Relaxed point defects in Sr5Mo2N7 (P-1)

Each is one defect in a periodic cell, named by the atoms that it adds and removes. Nearby atoms may have rearranged, and its site needn't be the most stable one. Unless it was free, the lattice is the bulk crystal's, which may come from another functional.

Mo in place of one Sr atom (Mo9N28Sr19, charge +3, atomic moments summing to 0.8 μB), loosely relaxed in r2SCAN:
56
Lattice="-1.0329 5.2986 -8.3477 5.345 -3.9435 -8.3931 -6.5275 -9.2768 0.0222" pbc="T T T"
N 0.059 -4.969 -16.109
Sr 3.405 -1.07 -13.907
N 1.635 -3.162 -13.572
Mo 0.757 0.857 -13.186
Sr -0.95 -4.253 -13.125
N 0.088 -6.628 -12.945
N -0.66 -0.465 -12.806
N -3.257 -5.171 -12.083
N 2.114 0.696 -11.994
Sr -2.113 -7.506 -11.852
Mo 2.241 -3.385 -11.898
Mo -3.922 -3.503 -11.729
N 3.77 -2.378 -11.679
N -2.305 -2.365 -11.434
Mo -0.663 -1.4 -11.101
N 0.764 -2.688 -10.739
Sr 1.304 2.939 -10.642
Sr 1.033 -6.672 -10.536
N -4.854 -3.541 -10.142
N -1.004 0.271 -9.961
Sr 2.764 -0.674 -9.876
N -0.95 -8.748 -9.795
Sr -3.665 -0.768 -9.652
Sr 3.804 -4.402 -9.135
N -3.381 -7.017 -8.913
Sr -2.628 -4.316 -8.829
N -0.527 3.333 -8.79
Mo -1.493 1.768 -8.72
Mo -1.644 -7.391 -8.514
N -0.545 -5.895 -8.523
N -1.723 -11.377 -8.167
Mo -0.467 -0.693 -8.189
Mo -0.653 -9.876 -8.126
Sr 0.565 -3.614 -7.855
Sr -5.967 -3.667 -7.78
N -1.539 -2.116 -7.844
N 1.266 -1.018 -7.793
Sr 1.396 -7.171 -7.007
N -0.981 0.863 -7.045
Sr -5.058 -7.098 -6.944
N -1.282 -8.488 -6.826
N 2.438 -4.752 -6.556
N -3.726 -4.495 -6.527
Sr -3.286 -10.641 -6.147
Sr -3.344 -1.599 -6.08
Sr -2.01 -6.411 -5.395
N -6.151 -5.485 -5.033
Mo -4.637 -4.407 -4.904
Sr -0.035 -0.353 -4.855
N -4.057 -8.331 -4.746
N 1.015 -2.753 -4.657
N -3.497 -4.945 -3.502
Sr -1.218 -3.545 -3.518
N -2.491 -1.203 -3.34
Sr -5.629 -6.829 -2.901
N -2.23 -3.198 -0.568

Mo in place of one Sr atom (Mo9N28Sr19, charge -1, atomic moments summing to 2.5 μB), loosely relaxed in r2SCAN:
56
Lattice="-1.0329 5.2986 -8.3477 5.345 -3.9435 -8.3931 -6.5275 -9.2768 0.0222" pbc="T T T"
N 0.084 -4.799 -16.434
Sr 3.315 -1.15 -13.841
Mo 0.764 0.964 -13.281
N 1.431 -3.003 -13.202
N -0.143 -6.424 -12.835
Mo -1.451 -4.636 -12.433
N -3.28 -5.445 -12.201
Sr -2.262 -7.681 -11.947
N 1.875 0.359 -11.9
Mo 2.543 -3.619 -11.839
N -2.269 -2.747 -11.811
N 4.063 -2.542 -11.771
Sr -0.097 -1.626 -11.408
Sr 1.255 2.799 -10.584
Sr 1.109 -6.371 -10.523
N 1.679 -3.526 -10.17
N -4.792 -3.443 -10.168
N -1.222 -8.831 -9.899
Sr -3.478 -0.907 -9.865
Sr 2.926 -0.949 -9.857
N -1.084 0.41 -9.877
Sr 3.764 -4.318 -8.852
Sr -2.681 -4.257 -8.821
N 3.02 -6.925 -8.735
N -3.494 -6.817 -8.747
N -0.504 3.376 -8.722
Mo -1.745 -7.324 -8.625
N -0.615 -5.879 -8.605
Mo -1.591 1.883 -8.602
Mo -0.679 -9.778 -8.23
Mo -0.541 -0.573 -8.178
N -1.7 -11.321 -8.15
N -1.631 -2.039 -8.027
Sr -5.974 -3.589 -7.914
N 1.217 -1.012 -7.932
Sr 0.527 -3.641 -7.845
N -1.282 -8.41 -6.974
Sr 1.181 -7.311 -6.864
Sr -5.195 -7.027 -6.897
N -1.026 0.91 -6.926
N 2.753 -4.269 -6.535
N -3.855 -4.136 -6.524
Sr -3.342 -10.79 -6.206
Sr -3.527 -1.392 -6.157
Sr -2.042 -6.522 -5.441
N -6.163 -5.363 -5.057
N 0.28 -5.425 -5.127
Mo -4.719 -4.19 -4.886
Sr 0.028 -0.398 -4.891
N -4.123 -8.335 -4.836
N 1.142 -2.644 -4.533
N -2.227 -1.386 -3.865
Sr -1.117 -3.64 -3.609
Mo -2.986 -8.932 -3.496
N -3.544 -4.821 -3.543
Sr -5.519 -6.771 -2.97

Mo in place of one Sr atom (Mo9N28Sr19, charge -3, atomic moments summing to 2.2 μB), loosely relaxed in r2SCAN:
56
Lattice="-1.0329 5.2986 -8.3477 5.345 -3.9435 -8.3931 -6.5275 -9.2768 0.0222" pbc="T T T"
N 0.093 -4.741 -16.432
Sr 3.345 -1.132 -13.846
Mo 0.755 0.949 -13.275
N 1.544 -2.944 -13.216
N -0.185 -6.391 -12.829
Mo -1.527 -4.721 -12.375
N -3.335 -5.479 -12.183
Sr -2.255 -7.695 -11.959
N 1.872 0.356 -11.896
Mo 2.603 -3.594 -11.845
N -2.259 -2.819 -11.808
N 4.13 -2.53 -11.781
Sr -0.098 -1.709 -11.42
Sr 1.252 2.815 -10.601
Sr 1.008 -6.298 -10.549
N 1.74 -3.465 -10.163
N -4.816 -3.449 -10.136
N -1.216 -8.811 -9.913
Sr 2.922 -0.953 -9.864
Sr -3.475 -0.924 -9.876
N -1.094 0.409 -9.889
Sr -2.642 -4.274 -8.879
N -3.508 -6.817 -8.759
Sr 3.773 -4.321 -8.842
N 3.017 -6.903 -8.726
N -0.501 3.379 -8.721
Mo -1.753 -7.333 -8.62
Mo -1.598 1.886 -8.609
N -0.583 -5.925 -8.476
N -1.701 -11.327 -8.202
Mo -0.682 -9.773 -8.242
Mo -0.536 -0.568 -8.188
N -1.621 -2.037 -8.04
Sr -5.968 -3.585 -7.897
Sr 0.543 -3.629 -7.858
N 1.23 -0.993 -7.917
N -1.379 -8.447 -6.992
Sr 1.171 -7.344 -6.86
Sr -5.19 -7.03 -6.898
N -1.021 0.913 -6.938
N 2.745 -4.27 -6.535
N -3.846 -4.07 -6.537
Sr -3.284 -10.751 -6.2
Sr -3.571 -1.383 -6.123
Sr -2.033 -6.587 -5.404
N 0.286 -5.463 -5.108
N -6.17 -5.353 -5.076
Mo -4.711 -4.167 -4.886
Sr 0.055 -0.407 -4.916
N -4.158 -8.335 -4.847
N 1.103 -2.671 -4.536
N -2.194 -1.372 -3.882
Sr -1.15 -3.651 -3.609
Mo -3.036 -8.95 -3.478
N -3.535 -4.808 -3.526
Sr -5.499 -6.74 -2.987

Mo in place of one N atom (Mo9N27Sr20, charge +1, atomic moments summing to 1.6 μB), loosely relaxed in r2SCAN:
56
Lattice="-1.0329 5.2986 -8.3477 5.345 -3.9435 -8.3931 -6.5275 -9.2768 0.0222" pbc="T T T"
N 0.087 -4.865 -16.284
Sr 3.402 -1.11 -13.855
Sr -1.193 -4.41 -13.299
N 1.307 -3.041 -13.21
Mo 0.644 0.917 -13.147
N -0.033 -6.563 -12.847
N -3.39 -5.322 -12.131
Sr -2.247 -7.599 -11.869
Mo 2.504 -3.58 -11.855
N 3.977 -2.45 -11.761
N -2.533 -2.519 -11.745
Sr -0.193 -1.992 -11.386
N 1.483 0.447 -11.447
Sr 1.153 -6.372 -10.552
Sr -5.284 -6.144 -10.447
Mo -0.296 0.605 -10.31
N 1.624 -3.587 -10.191
N -4.892 -3.53 -10.141
N -1.195 -8.8 -9.847
Sr -3.521 -0.8 -9.806
Sr 2.863 -0.882 -9.708
N -3.418 -6.822 -8.752
Sr -2.683 -4.255 -8.827
Sr 3.751 -4.272 -8.798
N -0.562 -5.858 -8.664
Mo -1.675 -7.318 -8.583
Mo -1.544 1.966 -8.542
N -0.537 3.5 -8.473
Mo -0.653 -9.798 -8.17
N -1.539 -2.064 -8.219
Mo -0.429 -0.585 -8.117
N -1.695 -11.307 -8.001
Sr -5.937 -3.571 -7.753
Sr 0.517 -3.647 -7.808
N 1.276 -1.102 -7.68
Sr 1.318 -7.114 -6.959
N -1.09 0.842 -6.953
N -1.175 -8.345 -6.915
Sr -5.146 -7.152 -6.932
N -3.655 -4.195 -6.436
N 2.767 -4.452 -6.32
Sr -3.34 -1.421 -6.232
Sr -3.409 -10.886 -6.086
Sr -2.151 -6.479 -5.457
N 0.218 -5.468 -5.06
N -6.164 -5.414 -5.073
Mo -4.686 -4.292 -4.872
N -4.139 -8.344 -4.818
Sr 0.073 -0.344 -4.805
N 1.036 -2.684 -4.563
Sr -1.406 -3.585 -4.001
N -2.2 -1.299 -3.911
Mo -2.99 -8.895 -3.451
N -3.601 -4.898 -3.486
Sr -5.558 -6.782 -2.915
N -2.284 -3 -0.496

Mo in place of one N atom (Mo9N27Sr20, charge +3), loosely relaxed in r2SCAN:
56
Lattice="-1.0329 5.2986 -8.3477 5.345 -3.9435 -8.3931 -6.5275 -9.2768 0.0222" pbc="T T T"
N 0.048 -4.568 -16.16
Sr 3.385 -1.2 -13.806
Sr -1.137 -4.313 -13.209
N 1.316 -3.084 -13.202
Mo 0.652 0.881 -13.183
N -0.046 -6.518 -12.889
Sr -2.333 -7.55 -11.864
N -3.335 -5.143 -11.947
Mo 2.489 -3.715 -11.862
N 3.995 -2.624 -11.751
N -2.514 -2.291 -11.821
N 1.606 0.157 -11.589
Sr -0.171 -1.823 -11.273
Sr -5.776 -5.485 -10.703
Sr 1.079 -6.461 -10.564
N 1.64 -3.759 -10.169
N -4.791 -3.171 -10.057
Mo 1.101 1.03 -9.977
N -1.324 -8.847 -9.842
Sr 3.021 -1.291 -9.684
Sr -3.563 -0.705 -9.745
N -3.959 -7.371 -9.059
Sr -2.691 -4.159 -8.93
N -0.897 -6.018 -8.685
Sr 3.726 -4.381 -8.707
Mo -1.214 1.956 -8.659
Mo -1.987 -7.456 -8.606
N -1.381 -1.938 -8.645
N -0.51 3.597 -8.408
Mo -0.148 -0.587 -8.236
Mo -0.72 -9.723 -8.133
N -1.663 -11.299 -7.964
Sr 0.424 -3.733 -7.824
Sr -5.926 -3.44 -7.693
N 1.285 -1.376 -7.532
N -0.956 0.833 -7.053
N -1.485 -8.394 -6.89
Sr 1.294 -7.213 -6.911
Sr -5.111 -6.951 -6.756
N -3.75 -4.304 -6.53
N 2.691 -4.605 -6.383
Sr -3.326 -1.44 -6.249
Sr -3.325 -10.726 -5.993
Sr -2.125 -6.32 -5.503
N 0.203 -5.432 -5.09
N -6.217 -5.353 -4.993
Sr -0.011 -0.398 -5.01
Mo -4.712 -4.257 -4.881
N -4.219 -8.353 -4.723
N 1.128 -2.697 -4.534
N -2.215 -1.407 -4.004
Sr -1.265 -3.608 -3.598
N -3.626 -4.839 -3.498
Mo -2.93 -8.688 -3.403
Sr -5.582 -6.755 -2.918
N -1.902 -3.28 -0.951

Mo in place of one N atom (Mo9N27Sr20, charge +5), loosely relaxed in r2SCAN:
56
Lattice="-1.0329 5.2986 -8.3477 5.345 -3.9435 -8.3931 -6.5275 -9.2768 0.0222" pbc="T T T"
Sr 3.424 -1.146 -13.772
N 1.708 -3.219 -13.169
Mo 0.756 0.773 -13.236
Sr -1.151 -4.317 -13.014
N 0.112 -6.483 -12.858
N -3.43 -5.324 -12.112
Sr -2.136 -7.558 -11.845
N 1.947 0.324 -11.85
Mo 2.56 -3.659 -11.625
N 4.315 -2.787 -11.276
N -2.91 -2.607 -11.308
Sr -0.174 -1.587 -11.149
Sr 1.299 2.527 -10.635
Sr 1.127 -6.511 -10.461
N 1.446 -3.547 -10.21
N -1.026 0.707 -10
N -1.045 -8.774 -9.757
Sr 3.003 -0.666 -9.704
Sr -3.49 -0.571 -9.731
Sr -2.712 -4.287 -8.916
N -3.384 -6.975 -8.843
Mo -1.617 2.031 -8.797
N -0.587 -5.82 -8.567
Mo -1.624 -7.327 -8.493
Sr 3.4 -4.094 -8.55
Mo -0.465 -0.386 -8.289
Mo -0.589 -9.825 -8.106
N -1.594 -1.802 -8.101
N -1.719 -11.265 -7.981
N -5.23 -1.168 -8.007
N 1.227 -0.948 -7.894
Sr -6.094 -3.629 -7.729
Sr 0.3 -3.545 -7.637
N -0.817 1.302 -7.167
Sr -4.956 -6.954 -6.857
N -1.088 -8.406 -6.803
Sr 1.306 -7.116 -6.837
N -3.759 -4.27 -6.573
N 2.634 -4.853 -6.476
Sr -3.453 -1.492 -6.268
Sr -3.33 -10.741 -6.132
Sr 0.211 -0.42 -5.36
Sr -2.084 -6.549 -5.302
N -6.136 -5.346 -5.008
N -4.035 -8.437 -4.945
N 0.297 -5.644 -4.885
Mo -4.62 -4.242 -4.911
N 1.125 -2.763 -4.801
Sr -1.133 -3.702 -3.827
N -3.494 -4.838 -3.549
Mo -3.242 -9.048 -3.41
N -1.74 -1.388 -3.06
Sr -5.384 -6.615 -2.883
Mo -0.106 -0.439 -2.432
N -4.754 -9.363 -2.087
N -2.339 -3.253 -0.38

Mo in place of one N atom (Mo9N27Sr20, charge -1), loosely relaxed in r2SCAN:
56
Lattice="-1.0329 5.2986 -8.3477 5.345 -3.9435 -8.3931 -6.5275 -9.2768 0.0222" pbc="T T T"
N 0.103 -4.827 -16.27
Sr 3.397 -1.106 -13.862
Sr -1.151 -4.353 -13.289
N 1.318 -3.039 -13.242
Mo 0.648 0.919 -13.149
N -0.04 -6.56 -12.899
N -3.344 -5.292 -12.126
Sr -2.273 -7.598 -11.866
Mo 2.492 -3.575 -11.867
N -2.536 -2.48 -11.799
N 3.982 -2.464 -11.765
N 1.533 0.367 -11.53
Sr -0.224 -1.883 -11.361
Sr 1.145 -6.364 -10.592
Sr -5.333 -6.101 -10.44
N 1.61 -3.571 -10.206
N -4.87 -3.472 -10.155
Mo -0.096 0.646 -10.122
N -1.161 -8.788 -9.863
Sr -3.436 -0.735 -9.788
Sr 2.847 -0.914 -9.677
Sr -2.683 -4.248 -8.867
N -3.38 -6.806 -8.797
Sr 3.728 -4.312 -8.788
N -0.537 -5.849 -8.699
Mo -1.649 -7.307 -8.602
Mo -1.476 1.959 -8.549
N -0.546 3.584 -8.469
Mo -0.639 -9.781 -8.173
N -1.558 -2.101 -8.22
Mo -0.402 -0.594 -8.084
N -1.692 -11.287 -8.027
Sr -5.946 -3.554 -7.79
Sr 0.487 -3.65 -7.764
N 1.307 -1.158 -7.614
Sr -5.127 -7.14 -6.996
Sr 1.379 -7.129 -7.017
N -1.169 -8.323 -6.923
N -1.116 0.835 -6.935
N -3.76 -4.288 -6.521
N 2.8 -4.405 -6.317
Sr -3.296 -1.474 -6.235
Sr -3.381 -10.916 -6.072
Sr -2.125 -6.405 -5.477
N 0.23 -5.444 -5.187
N -6.196 -5.417 -5.024
Mo -4.705 -4.306 -4.903
N -4.149 -8.341 -4.831
Sr 0.066 -0.368 -4.848
N 1.067 -2.67 -4.488
N -2.219 -1.307 -3.913
Sr -1.305 -3.588 -3.65
Mo -2.98 -8.867 -3.473
N -3.588 -4.908 -3.54
Sr -5.548 -6.782 -2.922
N -2.259 -3.059 -0.667

Mo in place of one N atom (Mo9N27Sr20, charge -3), loosely relaxed in r2SCAN:
56
Lattice="-1.0329 5.2986 -8.3477 5.345 -3.9435 -8.3931 -6.5275 -9.2768 0.0222" pbc="T T T"
N 0.089 -4.855 -16.277
Sr 3.367 -1.132 -13.852
Sr -1.173 -4.354 -13.253
N 1.367 -3.017 -13.276
Mo 0.652 0.961 -13.123
N -0.05 -6.568 -12.913
N -3.34 -5.309 -12.123
Sr -2.333 -7.631 -11.87
Mo 2.499 -3.595 -11.871
N -2.543 -2.509 -11.754
N 4 -2.504 -11.745
Sr -0.193 -1.835 -11.478
N 1.632 0.433 -11.534
Sr 1.137 -6.37 -10.591
Sr -5.366 -6.178 -10.451
N 1.583 -3.607 -10.224
N -4.892 -3.505 -10.139
Mo -0.199 0.562 -10.121
N -1.157 -8.786 -9.854
Sr -3.421 -0.762 -9.792
Sr 2.744 -0.859 -9.648
Sr -2.696 -4.261 -8.86
N -3.388 -6.833 -8.791
Sr 3.701 -4.307 -8.771
N -0.555 -5.85 -8.701
Mo -1.655 -7.318 -8.59
Mo -1.516 1.988 -8.575
N -0.545 3.591 -8.458
Mo -0.651 -9.794 -8.166
N -1.604 -2.125 -8.129
Mo -0.415 -0.618 -8.076
N -1.699 -11.3 -8.019
Sr -5.963 -3.563 -7.791
Sr 0.472 -3.644 -7.749
N 1.291 -1.185 -7.526
Sr -5.169 -7.114 -6.991
Sr 1.352 -7.05 -6.977
N -1.184 -8.339 -6.906
N -1.052 0.85 -6.94
N -3.803 -4.342 -6.529
N 2.788 -4.453 -6.337
Sr -3.318 -1.471 -6.237
Sr -3.382 -10.938 -6.061
Sr -2.119 -6.429 -5.443
N 0.191 -5.415 -5.177
N -6.217 -5.433 -5
Mo -4.723 -4.322 -4.897
Sr 0.067 -0.373 -4.891
N -4.146 -8.317 -4.817
N 1.102 -2.622 -4.494
N -2.24 -1.33 -3.946
Sr -1.287 -3.587 -3.703
Mo -2.998 -8.889 -3.455
N -3.604 -4.917 -3.529
Sr -5.571 -6.793 -2.907
N -2.309 -3.015 -0.638

Mo in place of one N atom (Mo9N27Sr20, charge +2, atomic moments summing to 0.8 μB), loosely relaxed in r2SCAN:
56
Lattice="-1.0329 5.2986 -8.3477 5.345 -3.9435 -8.3931 -6.5275 -9.2768 0.0222" pbc="T T T"
N 0.05 -4.576 -16.17
Sr 3.376 -1.182 -13.808
Sr -1.139 -4.31 -13.211
N 1.313 -3.085 -13.213
Mo 0.657 0.883 -13.187
N -0.056 -6.511 -12.868
N -3.328 -5.134 -11.97
Mo 2.487 -3.713 -11.871
Sr -2.357 -7.559 -11.84
N 3.99 -2.617 -11.751
N -2.523 -2.283 -11.818
N 1.637 0.166 -11.643
Sr -0.175 -1.811 -11.284
Sr 1.079 -6.466 -10.553
Sr -5.621 -5.604 -10.634
N 1.634 -3.762 -10.182
N -4.808 -3.194 -10.075
Mo 0.987 0.951 -9.938
N -1.318 -8.855 -9.839
Sr 3.009 -1.269 -9.695
Sr -3.537 -0.684 -9.748
N -3.944 -7.366 -9.071
Sr -2.687 -4.152 -8.923
N -0.922 -6.002 -8.697
Sr 3.726 -4.398 -8.724
Mo -2.023 -7.453 -8.616
N -1.396 -1.963 -8.627
Mo -1.205 1.955 -8.644
N -0.513 3.612 -8.38
Mo -0.161 -0.602 -8.2
Mo -0.722 -9.72 -8.136
N -1.666 -11.297 -7.971
Sr 0.421 -3.735 -7.819
Sr -5.94 -3.442 -7.711
N 1.305 -1.393 -7.548
N -0.947 0.829 -7.032
N -1.483 -8.398 -6.893
Sr 1.278 -7.192 -6.906
Sr -5.11 -6.933 -6.778
N -3.768 -4.271 -6.526
N 2.672 -4.633 -6.41
Sr -3.315 -1.441 -6.249
Sr -3.326 -10.733 -6.002
Sr -2.132 -6.307 -5.51
N 0.19 -5.429 -5.093
N -6.225 -5.343 -4.981
Sr 0.021 -0.394 -4.963
Mo -4.722 -4.245 -4.876
N -4.203 -8.321 -4.748
N 1.171 -2.673 -4.544
N -2.209 -1.403 -4.009
Sr -1.23 -3.599 -3.566
N -3.627 -4.835 -3.501
Mo -2.937 -8.683 -3.419
Sr -5.58 -6.757 -2.92
N -1.906 -3.259 -0.959

Mo in place of one N atom (Mo9N27Sr20, charge +4, atomic moments summing to 0.8 μB), loosely relaxed in r2SCAN:
56
Lattice="-1.0329 5.2986 -8.3477 5.345 -3.9435 -8.3931 -6.5275 -9.2768 0.0222" pbc="T T T"
N 0.044 -4.561 -16.143
Sr 3.38 -1.192 -13.799
Sr -1.139 -4.319 -13.205
N 1.311 -3.074 -13.194
Mo 0.654 0.891 -13.187
N -0.035 -6.522 -12.908
Sr -2.325 -7.549 -11.878
N -3.339 -5.145 -11.942
Mo 2.49 -3.707 -11.86
N -2.504 -2.298 -11.808
N 3.994 -2.613 -11.75
N 1.606 0.166 -11.582
Sr -0.16 -1.831 -11.29
Sr -5.749 -5.487 -10.701
Sr 1.074 -6.448 -10.573
N 1.653 -3.742 -10.159
N -4.795 -3.173 -10.054
Mo 1.1 1.019 -9.977
N -1.331 -8.839 -9.84
Sr -3.597 -0.704 -9.75
Sr 3.04 -1.297 -9.709
N -3.971 -7.398 -9.094
Sr -2.69 -4.171 -8.945
N -0.898 -6.029 -8.691
Sr 3.74 -4.382 -8.712
N -1.375 -1.94 -8.668
Mo -1.233 1.95 -8.664
Mo -1.981 -7.465 -8.605
N -0.488 3.566 -8.4
Mo -0.183 -0.606 -8.222
Mo -0.716 -9.726 -8.128
N -1.657 -11.298 -7.978
Sr 0.444 -3.747 -7.829
Sr -5.923 -3.442 -7.686
N 1.255 -1.339 -7.493
N -0.972 0.823 -7.064
N -1.51 -8.388 -6.899
Sr 1.296 -7.21 -6.904
Sr -5.117 -6.947 -6.735
N -3.745 -4.334 -6.536
N 2.686 -4.605 -6.39
Sr -3.35 -1.441 -6.222
Sr -3.32 -10.716 -5.992
Sr -2.12 -6.314 -5.481
N 0.206 -5.421 -5.083
N -6.213 -5.358 -4.993
Sr -0.008 -0.388 -4.99
Mo -4.707 -4.265 -4.886
N -4.21 -8.347 -4.719
N 1.137 -2.687 -4.537
N -2.215 -1.397 -3.997
Sr -1.269 -3.596 -3.625
N -3.621 -4.835 -3.497
Mo -2.926 -8.688 -3.398
Sr -5.579 -6.755 -2.917
N -1.896 -3.271 -0.964

Mo in place of one N atom (Mo9N27Sr20, charge -2, atomic moments summing to 0.6 μB), loosely relaxed in r2SCAN:
56
Lattice="-1.0329 5.2986 -8.3477 5.345 -3.9435 -8.3931 -6.5275 -9.2768 0.0222" pbc="T T T"
N 0.101 -4.83 -16.275
Sr 3.389 -1.118 -13.867
Sr -1.156 -4.352 -13.275
N 1.347 -3.03 -13.264
Mo 0.663 0.944 -13.139
N -0.047 -6.562 -12.901
N -3.332 -5.294 -12.124
Sr -2.307 -7.618 -11.865
Mo 2.504 -3.583 -11.875
N -2.536 -2.486 -11.775
N 3.996 -2.481 -11.762
N 1.603 0.412 -11.537
Sr -0.197 -1.851 -11.43
Sr 1.145 -6.365 -10.596
Sr -5.347 -6.135 -10.447
N 1.607 -3.583 -10.22
N -4.877 -3.484 -10.149
Mo -0.136 0.6 -10.122
N -1.157 -8.784 -9.861
Sr -3.421 -0.741 -9.792
Sr 2.787 -0.891 -9.662
Sr -2.683 -4.248 -8.865
N -3.38 -6.807 -8.79
Sr 3.722 -4.306 -8.782
N -0.541 -5.848 -8.705
Mo -1.65 -7.308 -8.598
Mo -1.487 1.976 -8.57
N -0.538 3.592 -8.458
Mo -0.641 -9.783 -8.172
N -1.576 -2.111 -8.174
Mo -0.403 -0.605 -8.082
N -1.687 -11.292 -8.026
Sr -5.948 -3.555 -7.793
Sr 0.483 -3.649 -7.752
N 1.3 -1.166 -7.55
Sr -5.142 -7.136 -6.998
Sr 1.372 -7.094 -7.006
N -1.171 -8.325 -6.917
N -1.088 0.841 -6.943
N -3.776 -4.296 -6.524
N 2.802 -4.425 -6.337
Sr -3.299 -1.473 -6.242
Sr -3.37 -10.927 -6.068
Sr -2.114 -6.406 -5.463
N 0.222 -5.432 -5.19
N -6.201 -5.424 -5.017
Mo -4.713 -4.309 -4.902
Sr 0.076 -0.373 -4.881
N -4.142 -8.327 -4.824
N 1.096 -2.642 -4.489
N -2.221 -1.316 -3.934
Sr -1.286 -3.584 -3.675
Mo -2.982 -8.872 -3.465
N -3.591 -4.906 -3.539
Sr -5.554 -6.786 -2.916
N -2.276 -3.038 -0.666

N in place of one Sr atom (Mo8N29Sr19, charge -1), loosely relaxed in r2SCAN:
56
Lattice="-1.0329 5.2986 -8.3477 5.345 -3.9435 -8.3931 -6.5275 -9.2768 0.0222" pbc="T T T"
N 0.077 -4.804 -16.269
Sr 3.386 -1.125 -13.789
Mo 0.801 0.959 -13.294
N 1.579 -2.967 -13.199
N 0.137 -6.675 -12.919
N -2.063 -3.08 -12.362
Sr -2.149 -7.46 -12.013
N -3.611 -5.41 -12.037
N 1.944 0.388 -11.922
Mo 2.59 -3.614 -11.803
N 4.111 -2.553 -11.67
N -2.519 -2.247 -11.436
Sr -0.057 -1.67 -11.429
Sr 1.167 -6.373 -10.592
Sr 1.173 2.798 -10.557
N -4.832 -3.457 -10.157
N 1.651 -3.518 -10.174
N -1.139 -8.808 -9.86
Sr 2.935 -0.859 -9.865
N -1.001 0.444 -9.836
Sr -3.543 -0.74 -9.714
N -3.471 -6.914 -8.856
Sr -2.711 -4.261 -8.87
Sr 3.784 -4.297 -8.863
Mo -1.722 -7.32 -8.65
N -0.64 -5.841 -8.725
N -0.517 3.392 -8.622
Mo -1.579 1.882 -8.55
Mo -0.658 -9.786 -8.172
Mo -0.519 -0.582 -8.157
N -1.66 -11.321 -8.104
N -1.62 -2.047 -7.995
Sr -5.927 -3.609 -7.855
N 1.243 -1.009 -7.909
Sr 0.525 -3.651 -7.85
N -1.296 -8.38 -7.013
Sr -5.147 -7.075 -6.907
N -1.007 0.882 -6.893
Sr 1.229 -7.374 -6.799
N -3.76 -4.478 -6.579
N 2.775 -4.239 -6.549
Sr -3.349 -10.782 -6.179
Sr -3.506 -1.46 -6.044
Sr -2.024 -6.402 -5.507
N 0.337 -5.467 -5.134
N -6.148 -5.467 -4.989
Mo -4.608 -4.406 -4.9
Sr 0.033 -0.42 -4.874
N -4.13 -8.4 -4.845
N 1.115 -2.682 -4.547
N -2.184 -1.402 -3.8
Sr -1.072 -3.687 -3.561
Mo -2.97 -8.948 -3.528
N -3.445 -4.958 -3.517
Sr -5.501 -6.846 -2.908
N -2.331 -3.056 -0.362

N in place of one Sr atom (Mo8N29Sr19, charge -3), loosely relaxed in r2SCAN:
56
Lattice="-1.0329 5.2986 -8.3477 5.345 -3.9435 -8.3931 -6.5275 -9.2768 0.0222" pbc="T T T"
Sr 3.34 -1.123 -13.712
N 1.47 -2.948 -13.348
N 0.014 -6.599 -12.916
Sr -0.916 -4.187 -12.783
N -3.311 -5.249 -12.125
N 1.95 0.569 -12.017
Mo 2.45 -3.679 -11.867
Sr -2.229 -7.616 -11.762
N 3.995 -2.644 -11.756
N -2.536 -2.414 -11.644
Sr 0.228 -1.298 -11.214
N 0.512 -3.918 -10.828
Sr 1.267 2.864 -10.554
Sr 1.069 -6.404 -10.486
N -4.898 -3.505 -10.16
N 1.692 -3.816 -10.02
N -0.874 -8.644 -9.785
Sr -3.468 -0.798 -9.829
N -0.974 0.55 -9.843
Sr -2.609 -4.252 -8.93
Sr 3.798 -4.108 -8.925
N -3.38 -6.806 -8.808
N -0.452 3.489 -8.668
Mo -1.55 2.007 -8.582
Mo -1.653 -7.314 -8.494
N -0.592 -5.833 -8.414
N -1.485 -11.288 -8.056
Mo -0.519 -9.745 -8.138
Mo -0.575 -0.477 -8.116
N -1.675 -1.963 -8.046
Sr 0.495 -3.525 -7.886
N -5.122 -0.898 -7.914
Sr -5.888 -3.586 -7.83
N 1.122 -0.899 -7.71
Sr -5.112 -7.034 -6.899
Sr 1.343 -7.048 -6.903
N -1.09 1.004 -6.891
N -1.153 -8.404 -6.822
N 2.677 -4.133 -6.639
N -3.775 -4.382 -6.523
Sr -3.275 -10.605 -6.293
Sr -3.406 -1.492 -6.193
Sr -1.995 -6.377 -5.398
N 0.345 -5.341 -5.028
Mo 1.816 -4.168 -4.981
N -4.096 -8.299 -4.855
N -6.155 -5.462 -4.938
Mo -4.652 -4.334 -4.862
Sr 0.039 -0.312 -4.902
N 1.114 -2.519 -4.492
N -2.231 -1.368 -3.959
Mo -2.966 -8.844 -3.455
N -3.445 -4.851 -3.52
Sr -1.082 -3.567 -3.533
Sr -5.652 -6.811 -2.828
N -2.272 -2.897 -0.452
